Relaxed point defects in Zr3Sn7O20 (P2/m)

Each is one defect in a periodic cell, named by the atoms that it adds and removes. Nearby atoms may have rearranged, and its site needn't be the most stable one. Unless it was free, the lattice is the bulk crystal's, which may come from another functional.

Zr in place of one O atom (O119Sn42Zr19, charge +6), relaxed in r2SCAN:
180
Lattice="-0.0108 0 -9.6037 0 -9.6353 0 -24.0119 0 -0.1109" pbc="T T T"
Zr -16.22 -9.634 -9.675
Sn -14.368 -6.451 -9.649
Zr -19.17 -6.413 -9.643
Zr -19.171 -3.222 -9.641
Sn -14.368 -3.183 -9.649
O -10.837 -8.213 -8.868
O -10.838 -1.421 -8.868
O -15.365 -4.817 -8.799
O -10.683 -4.818 -8.808
O -20.048 -8.04 -8.682
O -15.527 -8.03 -8.684
O -5.827 -8.03 -8.706
O -20.06 -4.817 -8.74
O -5.865 -4.819 -8.736
O -20.05 -1.594 -8.683
O -15.526 -1.604 -8.684
O -5.826 -1.607 -8.706
O -0.93 -8.032 -8.636
O -0.939 -4.817 -8.644
O -0.93 -1.603 -8.636
O -22.411 0.001 -8.354
O -22.478 -6.428 -8.294
O -22.479 -3.206 -8.294
O -8.319 -6.464 -8.158
O -3.356 -6.42 -8.19
O -8.318 -3.175 -8.158
O -3.356 -3.217 -8.19
O -3.355 -0.001 -8.191
O -17.713 -6.458 -8.075
O -13.011 -6.487 -8.106
O -17.713 -3.175 -8.076
O -13.01 -3.148 -8.107
O -8.225 -0.001 -8.09
O -13.089 0 -7.832
Sn -21.672 -8.022 -7.299
Sn -21.664 -4.817 -7.322
Sn -16.786 -4.816 -7.301
Sn -12.041 -4.818 -7.284
Sn -7.307 -4.819 -7.295
Sn -21.672 -1.612 -7.299
Sn -7.227 -8.017 -7.228
Sn -2.462 -8.025 -7.237
Sn -2.458 -4.818 -7.229
Sn -7.227 -1.621 -7.228
Sn -2.462 -1.611 -7.237
Sn -11.956 -8.001 -7.067
Sn -11.955 -1.635 -7.068
Sn -16.68 -7.834 -6.96
Sn -16.68 -1.8 -6.96
O -20.666 -6.416 -6.392
O -20.666 -3.217 -6.391
O -20.69 0.001 -6.379
O -15.912 0 -6.442
O -11.042 -6.379 -6.348
O -6.371 -6.394 -6.344
O -1.524 -6.425 -6.288
O -15.722 -6.271 -6.296
O -15.722 -3.363 -6.295
O -11.042 -3.257 -6.348
O -6.371 -3.243 -6.343
O -1.524 -3.21 -6.289
O -11.028 0 -6.275
O -6.358 -0.001 -6.307
O -1.541 0 -6.289
O -23.093 -8.032 -5.862
O -23.093 -4.817 -5.879
O -23.093 -1.602 -5.862
O -18.235 -8.071 -5.761
O -8.698 -8.012 -5.779
O -3.935 -8.02 -5.81
O -18.205 -4.816 -5.781
O -8.707 -4.819 -5.782
O -3.925 -4.819 -5.794
O -18.236 -1.562 -5.763
O -8.698 -1.624 -5.779
O -3.935 -1.617 -5.811
O -13.453 -8.014 -5.683
O -13.387 -4.817 -5.725
O -13.453 -1.62 -5.684
Zr -19.271 -6.392 -4.898
Zr -19.271 -3.242 -4.899
Sn -9.583 -3.233 -4.85
Sn -9.53 -0.001 -4.865
Zr -4.825 -0.001 -4.852
Sn -14.346 -6.376 -4.807
Sn -9.583 -6.404 -4.85
Zr -4.861 -6.417 -4.845
Zr -0.069 -6.413 -4.821
Sn -14.346 -3.259 -4.807
Zr -4.861 -3.22 -4.845
Zr -0.069 -3.221 -4.821
Zr -19.368 0.001 -4.839
Sn -14.389 0 -4.85
Zr -0.095 0.001 -4.821
O -15.454 -8.017 -4.126
O -15.454 -1.617 -4.126
O -10.589 -8.03 -4.02
O -10.589 -1.607 -4.02
O -20.162 -7.992 -3.933
O -5.807 -8.039 -3.913
O -20.133 -4.817 -3.919
O -15.328 -4.817 -3.883
O -10.596 -4.819 -3.938
O -5.817 -4.819 -3.898
O -0.968 -4.817 -3.862
O -20.161 -1.641 -3.933
O -5.807 -1.598 -3.913
O -0.936 -8.02 -3.835
O -0.936 -1.614 -3.835
O -22.519 0.001 -3.501
O -22.514 -6.361 -3.45
O -3.359 -6.427 -3.379
O -22.515 -3.273 -3.449
O -3.36 -3.209 -3.379
O -12.986 -0.001 -3.362
O -3.335 -0.001 -3.385
O -17.78 -6.376 -3.302
O -13.002 -6.387 -3.315
O -8.226 -6.429 -3.347
O -17.781 -3.258 -3.3
O -13.002 -3.249 -3.315
O -8.226 -3.209 -3.347
O -17.816 0.001 -3.324
O -8.245 -0.002 -3.315
Sn -21.727 -7.987 -2.567
Sn -16.825 -7.986 -2.626
Sn -11.992 -7.973 -2.61
Sn -11.991 -1.663 -2.61
Sn -21.727 -1.646 -2.566
Sn -16.825 -1.648 -2.625
Sn -7.232 -8.022 -2.464
Sn -7.232 -1.616 -2.465
Sn -2.453 -8.026 -2.426
Sn -21.589 -4.817 -2.444
Sn -16.718 -4.817 -2.391
Sn -11.961 -4.818 -2.408
Sn -7.262 -4.819 -2.44
Sn -2.462 -4.818 -2.432
Sn -2.453 -1.61 -2.426
O -15.65 0 -1.886
O -20.702 0.001 -1.707
O -15.784 -6.513 -1.559
O -11.083 -6.459 -1.552
O -11.082 -3.177 -1.552
O -15.783 -3.121 -1.559
O -11.106 0 -1.571
O -20.573 -6.486 -1.548
O -6.37 -6.426 -1.512
O -1.514 -6.418 -1.481
O -6.37 -3.212 -1.512
O -1.514 -3.217 -1.48
O -20.572 -3.148 -1.549
O -6.412 -0.001 -1.48
O -1.515 0 -1.479
O -23.069 -8.031 -1.064
O -23.069 -1.604 -1.063
O -13.366 -8.064 -0.951
O -8.734 -8.006 -0.981
O -3.935 -8.033 -1.003
O -23.02 -4.817 -1.016
O -8.749 -4.818 -0.981
O -3.929 -4.819 -0.994
O -13.364 -1.572 -0.951
O -8.734 -1.631 -0.981
O -3.935 -1.604 -1.003
O -18.111 -4.817 -0.891
O -13.432 -4.818 -0.936
O -17.915 -8.295 -0.704
O -17.913 -1.337 -0.701
Zr -19.557 0.001 -0.182
Sn -9.654 -6.417 -0.074
Sn -9.653 -3.219 -0.074
Sn -12.474 0 -0.068
Sn -9.402 0 -0.052
Zr -4.852 -6.423 -0.042
Zr -0.055 -6.42 -0.014
Zr -4.852 -3.215 -0.042
Zr -0.055 -3.214 -0.014
Zr -4.845 -0.001 -0.037
Zr -0.063 0.001 -0.02

Zr in place of one O atom (O119Sn42Zr19, charge +3, atomic moments summing to 0.8 μB), loosely relaxed in r2SCAN:
180
Lattice="-0.0108 0 -9.6037 0 -9.6353 0 -24.0119 0 -0.1109" pbc="T T T"
Sn -14.344 -6.421 -9.667
Sn -14.344 -3.214 -9.667
Sn -14.347 0 -9.664
Zr -24.017 -6.401 -9.64
Zr -24.015 -3.231 -9.642
Zr -5.039 0.001 -9.574
O -19.947 -8.053 -8.857
O -19.947 -1.583 -8.857
O -15.271 -8.026 -8.744
O -10.562 -8.032 -8.739
O -20.033 -4.818 -8.743
O -15.279 -4.818 -8.749
O -10.569 -4.818 -8.745
O -5.823 -4.817 -8.658
O -15.271 -1.61 -8.744
O -10.562 -1.604 -8.739
O -5.825 -7.996 -8.634
O -0.947 -4.815 -8.615
O -5.825 -1.639 -8.634
O -0.711 -8.28 -8.514
O -0.71 -1.354 -8.511
O -22.504 -6.354 -8.236
O -17.618 -6.423 -8.207
O -12.914 -6.425 -8.201
O -8.223 -6.42 -8.215
O -3.328 -6.424 -8.218
O -22.502 -3.281 -8.237
O -17.619 -3.213 -8.207
O -12.914 -3.211 -8.201
O -8.223 -3.216 -8.215
O -3.329 -3.211 -8.218
O -17.6 0 -8.223
O -12.915 0 -8.2
O -8.194 0 -8.234
O -3.353 0 -8.173
Sn -21.349 -8.02 -7.455
Sn -21.345 -1.618 -7.452
Sn -16.676 -8.024 -7.263
Sn -11.998 -8.03 -7.28
Sn -7.359 -8.022 -7.253
Sn -21.522 -4.819 -7.288
Sn -16.685 -4.818 -7.261
Sn -11.998 -4.818 -7.281
Sn -7.35 -4.818 -7.255
Sn -16.676 -1.61 -7.263
Sn -11.998 -1.605 -7.28
Sn -7.359 -1.613 -7.253
Sn -2.559 -8.004 -7.214
Sn -2.467 -4.817 -7.205
Sn -2.56 -1.63 -7.214
Zr -23.745 -0.004 -7.12
O -20.655 -6.452 -6.36
O -11.082 -6.424 -6.351
O -20.653 -3.187 -6.36
O -11.081 -3.211 -6.351
O -20.545 0 -6.352
O -1.49 -6.452 -6.325
O -15.789 -6.419 -6.323
O -6.407 -6.422 -6.317
O -15.79 -3.216 -6.323
O -6.407 -3.213 -6.317
O -1.492 -3.181 -6.323
O -15.799 0 -6.318
O -11.082 0 -6.349
O -6.393 0 -6.333
O -1.638 0 -6.148
O -18.218 -4.819 -5.856
O -18.189 -8.011 -5.85
O -13.426 -8.028 -5.816
O -8.746 -8.032 -5.776
O -3.972 -8.014 -5.77
O -23.067 -4.817 -5.832
O -13.42 -4.817 -5.812
O -8.747 -4.818 -5.776
O -3.942 -4.817 -5.792
O -18.189 -1.625 -5.85
O -13.426 -1.607 -5.815
O -8.746 -1.603 -5.776
O -3.973 -1.621 -5.77
O -23.389 -8.281 -5.657
O -23.384 -1.356 -5.654
Zr -24.009 -6.413 -4.91
Zr -19.091 -6.419 -4.866
Sn -14.317 -6.421 -4.886
Sn -9.682 -6.423 -4.861
Zr -24.011 -3.224 -4.909
Zr -19.089 -3.218 -4.865
Sn -14.318 -3.214 -4.885
Sn -9.682 -3.213 -4.861
Zr -19.047 -0.001 -4.89
Sn -14.316 0 -4.891
Sn -9.683 0 -4.857
Zr -4.961 0.001 -4.856
Zr -4.956 -6.407 -4.841
Zr -4.957 -3.227 -4.841
Zr -0.392 0 -4.1
O -15.241 -8.031 -3.972
O -20.11 -4.818 -3.964
O -15.246 -4.818 -3.971
O -15.241 -1.605 -3.972
O -20.081 -8.051 -3.949
O -10.574 -8.03 -3.929
O -5.806 -8.036 -3.857
O -10.572 -4.818 -3.928
O -5.882 -4.817 -3.918
O -20.081 -1.586 -3.949
O -10.574 -1.606 -3.929
O -5.806 -1.598 -3.856
O -0.963 -4.818 -3.824
O -1.134 -7.813 -3.73
O -1.135 -1.82 -3.731
O -22.499 -6.458 -3.445
O -17.602 -6.417 -3.434
O -12.913 -6.424 -3.396
O -8.22 -6.43 -3.408
O -22.501 -3.177 -3.443
O -17.601 -3.219 -3.433
O -12.913 -3.212 -3.396
O -8.219 -3.206 -3.408
O -17.589 0 -3.409
O -12.914 0 -3.397
O -8.205 0 -3.415
O -3.335 0.001 -3.413
O -3.48 -6.333 -3.304
O -3.48 -3.301 -3.304
O -22.707 0 -3.11
Sn -21.461 -7.995 -2.475
Sn -16.63 -8.021 -2.505
Sn -12.008 -8.03 -2.462
Sn -7.334 -8.029 -2.463
Sn -21.575 -4.817 -2.507
Sn -16.641 -4.818 -2.499
Sn -12.006 -4.818 -2.461
Sn -7.343 -4.818 -2.468
Sn -21.461 -1.64 -2.475
Sn -16.63 -1.614 -2.505
Sn -12.008 -1.605 -2.462
Sn -7.334 -1.607 -2.463
Sn -2.665 -7.94 -2.4
Sn -2.665 -1.695 -2.4
Sn -2.433 -4.818 -2.347
O -1.432 0.001 -1.784
O -20.619 -6.381 -1.551
O -15.756 -6.419 -1.55
O -15.756 -3.216 -1.55
O -20.604 0 -1.559
O -11.08 -6.425 -1.544
O -6.372 -6.421 -1.53
O -20.62 -3.254 -1.55
O -11.08 -3.21 -1.544
O -6.372 -3.214 -1.53
O -15.795 0 -1.512
O -11.08 0 -1.544
O -6.397 0 -1.502
O -1.58 -6.468 -1.351
O -1.579 -3.167 -1.353
O -18.135 -7.983 -1.116
O -23.126 -4.818 -1.062
O -18.13 -4.818 -1.078
O -18.135 -1.653 -1.117
O -22.964 -7.958 -1.008
O -13.433 -8.031 -0.994
O -8.726 -8.028 -0.983
O -13.423 -4.818 -0.988
O -8.724 -4.818 -0.981
O -22.965 -1.674 -1.007
O -13.433 -1.604 -0.994
O -8.726 -1.607 -0.983
O -3.98 -8.081 -0.92
O -3.935 -4.818 -0.929
O -3.979 -1.554 -0.919
Zr -23.973 -9.633 -0.619
Zr -18.915 0 -0.201
Zr -19.03 -6.395 -0.112
Sn -9.665 -6.423 -0.071
Zr -19.03 -3.241 -0.112
Sn -9.665 -3.212 -0.071
Sn -9.662 0 -0.073
Zr -4.938 -6.404 -0.041
Zr -4.939 -3.23 -0.041

Zr in place of one O atom (O119Sn42Zr19, charge +5, atomic moments summing to 0.6 μB), loosely relaxed in r2SCAN:
180
Lattice="-0.0108 0 -9.6037 0 -9.6353 0 -24.0119 0 -0.1109" pbc="T T T"
Zr -19.184 -6.438 -9.672
Zr -19.185 -3.198 -9.671
Sn -14.162 -0.001 -9.652
Zr -21.088 -9.633 -9.631
Sn -9.625 -6.424 -9.646
Sn -9.625 -3.215 -9.646
Zr -17.315 -0.001 -9.625
Sn -9.621 -0.002 -9.642
Zr -0.272 0 -9.551
O -15.574 -8.221 -8.859
O -15.571 -1.417 -8.86
O -20.104 -4.818 -8.761
O -15.377 -4.819 -8.809
O -10.612 -4.82 -8.758
O -20.198 -8.078 -8.72
O -10.587 -8.032 -8.741
O -5.786 -8.035 -8.668
O -5.804 -4.818 -8.682
O -0.871 -4.818 -8.675
O -20.197 -1.555 -8.722
O -10.587 -1.607 -8.741
O -5.786 -1.602 -8.668
O -0.931 -7.974 -8.646
O -0.931 -1.662 -8.647
O -22.505 -6.453 -8.182
O -13.032 -6.461 -8.151
O -8.203 -6.424 -8.182
O -3.338 -6.418 -8.187
O -22.503 -3.183 -8.183
O -13.031 -3.178 -8.151
O -8.203 -3.214 -8.182
O -3.339 -3.218 -8.187
O -8.199 -0.002 -8.181
O -3.28 -0.001 -8.235
O -17.683 -6.491 -8.138
O -17.682 -3.147 -8.141
O -22.546 -0.001 -8.141
O -12.955 -0.002 -8.09
Sn -21.63 -4.818 -7.296
Sn -16.747 -4.818 -7.302
Sn -12.012 -4.819 -7.289
Sn -11.944 -8.019 -7.234
Sn -7.284 -8.029 -7.245
Sn -2.493 -8.019 -7.222
Sn -7.284 -4.819 -7.243
Sn -2.455 -4.818 -7.25
Sn -11.944 -1.619 -7.233
Sn -7.284 -1.609 -7.245
Sn -2.493 -1.618 -7.222
Sn -21.626 -7.969 -7.093
Sn -21.626 -1.666 -7.094
Sn -16.617 -7.94 -7.047
Sn -16.619 -1.695 -7.049
O -20.608 -6.371 -6.364
O -20.609 -3.264 -6.363
O -11.094 -6.403 -6.339
O -6.354 -6.425 -6.314
O -1.494 -6.422 -6.31
O -15.726 -6.342 -6.315
O -15.727 -3.293 -6.315
O -11.094 -3.235 -6.338
O -6.354 -3.213 -6.314
O -1.495 -3.214 -6.309
O -20.65 0 -6.339
O -15.764 -0.001 -6.302
O -11.091 -0.001 -6.302
O -6.368 -0.001 -6.304
O -1.483 0 -6.344
O -18.182 -8.072 -5.781
O -13.43 -8.015 -5.791
O -8.737 -8.024 -5.793
O -3.907 -8.039 -5.769
O -23.067 -4.818 -5.824
O -18.176 -4.818 -5.834
O -13.394 -4.819 -5.764
O -8.726 -4.819 -5.781
O -3.894 -4.819 -5.781
O -18.183 -1.565 -5.78
O -13.43 -1.623 -5.791
O -8.737 -1.614 -5.793
O -3.907 -1.597 -5.769
O -23.073 -8.03 -5.738
O -23.074 -1.606 -5.738
Zr -19.143 -6.397 -4.897
Sn -9.632 -6.418 -4.858
Zr -19.143 -3.239 -4.896
Sn -9.632 -3.22 -4.858
Sn -14.233 -0.001 -4.852
Sn -9.611 -0.001 -4.859
Sn -14.272 -6.398 -4.824
Zr -4.871 -6.416 -4.836
Zr -0.098 -6.401 -4.8
Sn -14.273 -3.239 -4.825
Zr -4.871 -3.221 -4.837
Zr -0.097 -3.235 -4.8
Zr -19.203 -0.001 -4.812
Zr -4.899 -0.001 -4.82
Zr -0.159 0 -4.775
O -20.166 -7.982 -4.042
O -15.28 -8.038 -4.013
O -20.166 -1.654 -4.042
O -15.28 -1.6 -4.012
O -10.572 -8.035 -3.948
O -5.789 -8.021 -3.872
O -20.084 -4.819 -3.935
O -15.279 -4.819 -3.917
O -10.579 -4.819 -3.934
O -5.8 -4.818 -3.888
O -10.572 -1.604 -3.948
O -5.789 -1.616 -3.872
O -0.989 -8.012 -3.835
O -0.982 -4.818 -3.836
O -0.989 -1.623 -3.835
O -22.595 -0.001 -3.451
O -22.579 -6.365 -3.377
O -17.68 -6.394 -3.384
O -8.209 -6.427 -3.384
O -22.579 -3.271 -3.377
O -17.681 -3.244 -3.383
O -8.209 -3.212 -3.384
O -17.651 -0.001 -3.371
O -8.196 -0.002 -3.387
O -3.345 -0.001 -3.361
O -12.926 -6.434 -3.318
O -3.349 -6.398 -3.34
O -12.926 -3.205 -3.319
O -3.35 -3.238 -3.34
O -12.943 -0.001 -3.299
Sn -21.668 -7.994 -2.657
Sn -21.668 -1.643 -2.656
Sn -16.691 -7.974 -2.608
Sn -16.691 -1.664 -2.607
Sn -7.287 -8.028 -2.452
Sn -21.539 -4.819 -2.472
Sn -7.291 -4.819 -2.457
Sn -7.287 -1.61 -2.452
Sn -11.931 -8.024 -2.444
Sn -2.495 -8.01 -2.423
Sn -16.702 -4.819 -2.435
Sn -11.955 -4.819 -2.426
Sn -2.437 -4.818 -2.371
Sn -11.932 -1.613 -2.445
Sn -2.495 -1.626 -2.423
O -20.528 -0.001 -1.904
O -20.582 -6.488 -1.602
O -15.794 -3.188 -1.55
O -20.582 -3.149 -1.602
O -1.409 -6.451 -1.482
O -15.795 -6.449 -1.55
O -11.081 -6.427 -1.495
O -6.36 -6.422 -1.513
O -11.081 -3.21 -1.496
O -6.361 -3.215 -1.513
O -1.408 -3.184 -1.483
O -15.836 -0.001 -1.492
O -11.119 -0.001 -1.467
O -6.356 -0.001 -1.517
O -1.48 0 -1.512
O -18.04 -8.067 -0.955
O -13.455 -8.012 -0.973
O -8.728 -8.034 -0.983
O -3.894 -8.028 -0.959
O -22.923 -4.818 -0.969
O -18.191 -4.819 -0.965
O -13.45 -4.819 -0.98
O -8.724 -4.819 -0.977
O -18.039 -1.571 -0.955
O -13.455 -1.626 -0.973
O -8.728 -1.604 -0.983
O -3.894 -1.609 -0.959
O -22.776 -8.215 -0.869
O -3.873 -4.818 -0.938
O -22.777 -1.422 -0.869
Zr -23.964 -6.414 -0.118
Sn -14.36 -6.414 -0.081
Zr -23.963 -3.222 -0.118
Sn -14.36 -3.223 -0.08
Zr -4.889 -6.422 -0.034
Zr -4.889 -3.214 -0.034
Zr -4.888 -0.001 -0.042

Sn in place of one O atom (O119Sn43Zr18, charge +2), loosely relaxed in r2SCAN:
180
Lattice="-0.0108 0 -9.6037 0 -9.6353 0 -24.0119 0 -0.1109" pbc="T T T"
Zr -19.229 -6.416 -9.677
Zr -19.23 -3.223 -9.677
Zr -19.229 -0.001 -9.662
Sn -14.394 -6.405 -9.628
Sn -9.61 -6.411 -9.645
Zr -0.043 -6.423 -9.595
Sn -14.395 -3.237 -9.633
Sn -9.612 -3.222 -9.643
Zr -0.043 -3.213 -9.595
Zr -0.045 0 -9.593
O -10.615 -8.047 -8.751
O -10.61 -1.589 -8.752
O -20.118 -8.028 -8.697
O -5.787 -8.032 -8.707
O -20.152 -4.819 -8.726
O -15.29 -4.821 -8.674
O -10.581 -4.819 -8.733
O -5.794 -4.817 -8.708
O -20.118 -1.609 -8.697
O -5.787 -1.6 -8.706
O -0.968 -8.029 -8.642
O -0.968 -4.817 -8.643
O -15.294 -1.711 -8.552
O -0.968 -1.606 -8.642
O -15.287 -7.931 -8.546
O -8.207 -9.634 -8.17
O -22.537 -6.424 -8.24
O -17.712 -6.386 -8.18
O -8.206 -6.431 -8.172
O -3.357 -6.423 -8.153
O -17.712 -3.253 -8.181
O -22.537 -3.213 -8.24
O -8.205 -3.203 -8.172
O -3.357 -3.211 -8.153
O -22.532 -0.001 -8.248
O -17.675 -0.002 -8.157
O -3.355 0.001 -8.153
O -12.917 -6.46 -8.135
O -12.922 -3.181 -8.147
Sn -14.174 -0.011 -8.059
Sn -21.637 -8.028 -7.3
Sn -7.229 -8.026 -7.269
Sn -21.632 -4.818 -7.293
Sn -12.021 -4.812 -7.262
Sn -7.241 -4.816 -7.269
Sn -21.637 -1.609 -7.299
Sn -7.23 -1.607 -7.269
Sn -16.871 -7.974 -7.234
Sn -2.434 -8.029 -7.205
Sn -16.766 -4.82 -7.217
Sn -2.436 -4.817 -7.204
Sn -16.874 -1.666 -7.233
Sn -2.435 -1.605 -7.205
Sn -11.864 -7.962 -7.13
Sn -11.887 -1.654 -7.143
O -15.653 -0.005 -6.461
O -20.69 -6.427 -6.352
O -20.69 -3.209 -6.351
O -20.71 -0.001 -6.352
O -11.001 -9.628 -6.319
O -6.357 -9.634 -6.311
O -11.032 -6.359 -6.286
O -6.331 -6.421 -6.333
O -1.517 -6.423 -6.265
O -11.04 -3.256 -6.294
O -6.33 -3.211 -6.334
O -1.517 -3.211 -6.265
O -1.514 0.001 -6.266
O -15.883 -6.422 -6.242
O -15.885 -3.217 -6.24
O -23.089 -8.028 -5.855
O -23.089 -1.608 -5.855
O -18.252 -8.053 -5.773
O -8.683 -7.999 -5.805
O -3.919 -8.03 -5.782
O -23.084 -4.818 -5.849
O -18.273 -4.819 -5.814
O -13.497 -4.818 -5.822
O -8.653 -4.814 -5.778
O -3.915 -4.817 -5.776
O -18.254 -1.585 -5.773
O -8.681 -1.63 -5.804
O -3.918 -1.604 -5.782
O -13.43 -8.074 -5.728
O -13.43 -1.574 -5.7
Sn -9.488 -9.633 -4.884
Zr -19.233 -6.41 -4.873
Zr -19.233 -3.228 -4.872
Zr -4.838 -9.634 -4.828
Sn -14.384 -6.413 -4.842
Sn -9.556 -6.396 -4.838
Zr -4.845 -6.422 -4.83
Zr -0.023 -6.424 -4.795
Sn -14.388 -3.227 -4.834
Sn -9.564 -3.232 -4.844
Zr -4.845 -3.211 -4.831
Zr -0.023 -3.212 -4.795
Zr -19.294 -0.001 -4.848
Zr -0.018 0 -4.798
Sn -14.405 -0.005 -4.74
O -10.527 -8.06 -4.013
O -10.529 -1.57 -4.011
O -20.139 -8.008 -3.896
O -15.327 -8.024 -3.912
O -5.794 -8.03 -3.887
O -20.151 -4.819 -3.916
O -10.508 -4.815 -3.926
O -5.799 -4.817 -3.887
O -0.955 -4.818 -3.85
O -20.139 -1.629 -3.895
O -15.335 -1.616 -3.906
O -5.794 -1.602 -3.888
O -0.949 -8.032 -3.847
O -15.251 -4.821 -3.846
O -0.948 -1.603 -3.847
O -12.826 -6.409 -3.494
O -12.83 -3.233 -3.485
O -8.172 -9.633 -3.355
O -22.537 -6.425 -3.425
O -17.691 -6.38 -3.403
O -8.177 -6.432 -3.351
O -3.353 -6.424 -3.363
O -17.693 -3.261 -3.401
O -22.536 -3.211 -3.425
O -8.18 -3.201 -3.355
O -3.353 -3.21 -3.363
O -22.513 -0.001 -3.438
O -17.746 -0.001 -3.427
O -3.352 0 -3.362
O -13.08 0 -3.108
Sn -21.635 -8.028 -2.472
Sn -16.874 -8.001 -2.501
Sn -11.829 -7.94 -2.509
Sn -21.637 -4.819 -2.479
Sn -11.998 -4.819 -2.473
Sn -11.832 -1.697 -2.508
Sn -21.635 -1.609 -2.472
Sn -16.876 -1.638 -2.5
Sn -7.227 -8.027 -2.424
Sn -2.424 -8.029 -2.422
Sn -16.746 -4.82 -2.41
Sn -7.239 -4.815 -2.427
Sn -2.428 -4.817 -2.422
Sn -7.229 -1.606 -2.427
Sn -2.424 -1.606 -2.422
O -15.936 -0.001 -1.672
O -10.965 -6.367 -1.576
O -10.967 -3.269 -1.573
O -15.867 -6.459 -1.474
O -20.693 -6.422 -1.537
O -6.332 -6.425 -1.501
O -1.512 -6.423 -1.473
O -20.694 -3.215 -1.537
O -15.867 -3.182 -1.475
O -6.331 -3.207 -1.502
O -1.512 -3.212 -1.473
O -20.687 -0.001 -1.531
O -11.099 0 -1.526
O -6.343 0 -1.492
O -1.512 0.001 -1.472
O -13.348 -7.727 -1.174
O -13.351 -1.905 -1.172
Sn -14.055 -9.632 -1.099
O -23.094 -8.031 -1.042
O -18.262 -8.035 -1.007
O -8.724 -8.031 -0.983
O -3.899 -8.027 -0.988
O -23.095 -4.818 -1.043
O -18.249 -4.819 -1.006
O -13.438 -4.821 -0.969
O -3.901 -4.817 -0.986
O -23.094 -1.605 -1.043
O -18.262 -1.603 -1.007
O -8.722 -1.604 -0.984
O -3.898 -1.606 -0.988
O -8.652 -4.816 -0.932
Zr -4.806 -9.634 -0.034
Zr -4.815 -6.421 -0.03
Zr -4.815 -3.211 -0.03
Sn -9.598 -0.001 -0.049
